Relaxed surfaces of AsInS4 (I-4)

Miller indices refer to the conventional cell with roughly a = 5.7 Å, c = 9.2 Å. A slab's termination, or an adsorbate's site, needn't be the most stable one. Unless it was free, the lattice is the bulk crystal's, which may come from another functional.

A (001) slab (8 As, 8 In and 32 S atoms), relaxed in r2SCAN+rVV10:
48
Lattice="7.8557 0 0 0 7.8557 0 0 0 33.2182" pbc="T T F"
S 5.603 0.017 7.873
S 4.989 3.799 7.937
As 7.285 1.359 7.98
S 2.918 4 8.029
S 1.197 0.072 8.224
In 5.695 5.761 9.248
In 2.357 2.005 9.333
S 0.069 5.646 10.368
S 0.062 1.982 10.54
S 3.596 6.038 10.585
S 4.31 1.768 10.788
As 7.771 3.907 11.669
As 3.961 7.759 11.835
S 1.739 3.722 12.847
S 5.991 4.043 12.902
S 2.145 0.159 13.022
S 5.764 7.526 13.041
In 5.886 1.883 14.16
In 1.928 5.83 14.162
S 0.174 1.753 15.4
S 3.718 2.049 15.365
S 4.093 5.658 15.377
S 7.66 5.96 15.434
As 3.911 3.85 16.57
As 7.838 7.795 16.594
S 2.084 4.036 17.74
S 6.033 0.132 17.793
S 5.733 3.667 17.753
S 1.786 7.612 17.792
In 1.956 1.915 19.014
In 5.865 5.814 18.99
S 4.146 1.698 20.146
S 3.656 5.935 20.118
S 7.701 2.103 20.323
S 0.167 5.706 20.255
As 3.89 7.735 21.328
As 0.029 3.93 21.495
S 5.751 7.384 22.381
S 2.166 0.244 22.575
S 5.962 3.784 22.627
S 1.772 3.776 22.792
In 5.988 1.488 23.828
In 1.889 6.003 23.914
S 4.055 2.645 24.941
S 0.129 0.927 25.129
As 5.341 4.413 25.189
S 7.782 6.712 25.224
S 3.998 6.093 25.293

A (001) slab (12 As, 12 In and 48 S atoms), relaxed in r2SCAN+rVV10 with the first 22 atoms held:
72
Lattice="7.8557 0 0 0 7.8557 0 0 0 42.6572" pbc="T T F"
S 6.042 0.188 17.773
S 5.741 3.74 17.773
S 2.114 4.115 17.773
S 1.814 7.668 17.773
In 1.964 1.964 18.969
In 5.892 5.892 18.969
S 4.115 1.814 20.165
S 7.668 2.114 20.165
S 0.188 5.741 20.165
S 3.74 6.042 20.165
As 3.928 0 21.329
As 0 3.928 21.329
S 2.114 0.188 22.492
S 1.814 3.74 22.492
S 6.042 4.115 22.492
S 5.741 7.668 22.492
In 5.892 1.964 23.688
In 1.964 5.892 23.688
S 0.188 1.814 24.885
S 3.74 2.114 24.885
S 4.115 5.741 24.885
S 7.668 6.042 24.885
S 5.62 0.082 7.876
S 5.001 3.865 7.943
As 7.299 1.426 7.985
S 2.931 4.069 8.039
S 1.212 0.14 8.226
In 2.369 2.072 9.34
In 5.711 5.828 9.253
S 0.086 5.709 10.369
S 0.073 2.045 10.544
S 3.614 6.104 10.594
S 4.325 1.835 10.791
As 7.784 3.97 11.672
As 3.977 7.828 11.841
S 1.753 3.785 12.848
S 6.006 4.113 12.907
S 2.161 0.226 13.027
S 5.781 7.599 13.047
In 5.897 1.955 14.17
In 1.947 5.893 14.161
S 0.19 1.822 15.406
S 3.731 2.12 15.377
S 4.111 5.723 15.375
S 7.675 6.022 15.427
As 0.001 0 16.586
As 3.926 3.922 16.58
As 7.852 0.001 26.077
As 3.928 3.927 26.071
S 5.751 3.737 27.249
S 2.095 4.107 27.23
S 6.051 0.196 27.282
S 1.798 7.672 27.279
In 1.967 1.978 28.497
In 5.885 5.884 28.486
S 4.157 1.766 29.63
S 3.674 6.001 29.611
S 0.187 5.775 29.75
S 7.715 2.172 29.811
As 3.904 7.805 30.816
As 0.046 3.998 30.986
S 5.768 7.457 31.866
S 2.181 0.313 32.064
S 5.976 3.852 32.114
S 1.786 3.84 32.288
In 6.004 1.556 33.319
In 1.905 6.071 33.404
S 4.072 2.713 34.432
S 0.144 0.994 34.62
As 5.358 4.482 34.672
S 7.797 6.779 34.713
S 4.013 6.161 34.783
